Relaxed surfaces of MnCoB2 (Amm2)

Miller indices refer to the conventional cell with roughly a = 3.0 Å, b = 2.9 Å, c = 7.5 Å. A slab's termination, or an adsorbate's site, needn't be the most stable one. Unless it was free, the lattice is the bulk crystal's, which may come from another functional.

A (111) slab (12 B, 6 Co and 6 Mn atoms, net moment 21.5 μB), relaxed in r2SCAN with the first 8 atoms held:
24
Lattice="4.0421 0 0 -1.1509 4.0414 0 0 0 25.1199" pbc="T T F"
B 2.794 3.098 11.18
Co -0.143 1.228 11.335
Mn 0.741 3.664 11.76
B 1.864 1.799 11.919
B 2.794 1.031 13.2
Co 2.748 3.202 13.355
Mn 0.741 1.597 13.78
B 0.713 3.774 13.94
B -0.126 3.256 7.18
Co 0.939 1.313 7.523
B 2.977 1.904 7.668
Mn 1.839 3.753 7.683
B -0.155 1.116 9.138
Co -0.141 3.229 9.332
Mn 1.885 1.676 9.746
B 1.854 3.855 9.9
B 1.653 3.014 15.232
Co 2.756 1.153 15.357
Mn -0.393 3.575 15.768
B 0.739 1.695 15.979
Co 1.581 3.131 17.314
B 1.6 0.907 17.354
Mn -0.411 1.495 17.855
B -0.488 3.612 17.916

A (110) slab (22 B, 11 Co and 11 Mn atoms, net moment 39.5 μB), relaxed in r2SCAN:
44
Lattice="4.2021 0 0 0 7.4866 0 0 0 24.7699" pbc="T T F"
B 4.161 4.308 7.172
Mn 4.168 6.411 7.153
B 2.029 6.974 7.189
Co 2.083 4.878 7.377
B 0.991 3.188 7.986
B 3.087 0.518 8.077
Mn 3.117 2.664 8.146
Co 1.044 1.041 8.25
B 1.97 4.213 9.235
B 4.071 7.031 9.237
Co 4.134 4.848 9.285
Mn 1.993 6.407 9.307
B 0.873 0.536 10.288
Co 2.977 1.089 10.279
Mn 0.872 2.666 10.266
B 2.975 3.23 10.285
B 3.973 4.251 11.338
Co 1.873 4.831 11.336
Mn 3.975 6.419 11.341
B 1.87 7.021 11.352
B 2.869 0.542 12.385
Co 0.768 1.096 12.385
Mn 2.869 2.67 12.385
B 0.768 3.241 12.385
B 1.764 4.251 13.432
Co 3.865 4.831 13.434
Mn 1.762 6.419 13.429
B 3.868 7.021 13.418
B 0.663 0.536 14.482
Co 2.761 1.089 14.491
Mn 0.663 2.666 14.504
B 2.763 3.23 14.485
B 3.768 4.213 15.535
Co 1.604 4.848 15.485
Mn 3.745 6.407 15.463
B 1.667 7.031 15.533
Co 0.492 1.041 16.52
Mn 2.621 2.664 16.624
B 2.651 0.518 16.693
B 0.545 3.188 16.784
Co 3.655 4.878 17.393
B 1.577 4.308 17.598
Mn 1.57 6.411 17.617
B 3.709 6.974 17.581
